Relaxed structures: F-43m GaP(110) on F-43m ZnSe(110)

1 cell of GaP(110) on 1 of ZnSe(110), with [1-10] along [1-10]; the film is strained by +3.9% and +3.9% in the plane and −1.6% along its normal. The learned potential PET-MAD placed the film on the substrate, for up to three pairs of terminations. DFT then relaxed up to 6 Å on each side of the interface, with the rest of the substrate held and the rest of the film rigid, and the same atoms of each slab alone.

The interface (10 Ga, 10 P, 10 Se and 10 Zn atoms), relaxed in r2SCAN+rVV10:
40
Lattice="3.9914 0 0 0 5.6447 0 0 0 50.4" pbc="T T F"
Se 3.988 4.357 6.617
Zn 1.991 3.236 7.249
Zn 0.001 5.633 8.686
Se 1.995 1.408 8.787
Se 0.001 4.252 10.742
Zn 1.997 2.833 10.785
Zn 0 0 12.755
Se 1.996 1.411 12.755
Zn 1.996 2.822 14.751
Se 0 4.234 14.751
Zn 0 0 16.746
Se 1.996 1.411 16.746
Zn 1.996 2.822 18.742
Se 0 4.234 18.742
Zn 3.99 0.002 20.728
Se 1.993 1.409 20.736
Zn 1.992 2.829 22.719
Se 3.987 4.239 22.722
Se 1.988 1.385 24.708
Zn 3.984 5.549 24.802
Ga 1.987 2.819 26.738
P 3.983 4.136 26.65
P 1.983 1.287 28.539
Ga 3.978 5.56 28.538
Ga 1.978 2.737 30.424
P 3.973 4.115 30.425
P 1.973 1.291 32.307
Ga 3.968 5.555 32.306
Ga 1.972 2.733 34.196
P 3.969 4.113 34.197
P 1.973 1.291 36.087
Ga 3.968 5.555 36.086
Ga 1.972 2.733 37.976
P 3.969 4.113 37.976
Ga 3.972 5.569 39.846
P 1.977 1.312 39.873
Ga 1.981 2.738 41.81
P 3.975 4.103 41.753
Ga 3.971 0.293 43.209
P 1.977 1.411 43.783

The strained slab of F-43m GaP(110) alone (10 Ga and 10 P atoms), relaxed in r2SCAN+rVV10:
20
Lattice="3.9914 0 0 0 5.6447 0 0 0 30.72" pbc="T T F"
P 3.976 4.234 6.715
Ga 1.979 3.116 7.29
P 1.98 1.282 8.747
Ga 3.977 5.561 8.691
P 3.974 4.135 10.63
Ga 1.978 2.746 10.657
P 1.973 1.291 12.528
Ga 3.968 5.555 12.528
Ga 1.972 2.733 14.418
P 3.969 4.113 14.418
P 1.973 1.291 16.308
Ga 3.968 5.555 16.307
Ga 1.972 2.733 18.197
P 3.969 4.113 18.198
P 1.977 1.312 20.094
Ga 3.972 5.569 20.067
Ga 1.981 2.738 22.031
P 3.975 4.103 21.974
Ga 3.971 0.293 23.431
P 1.977 1.411 24.005
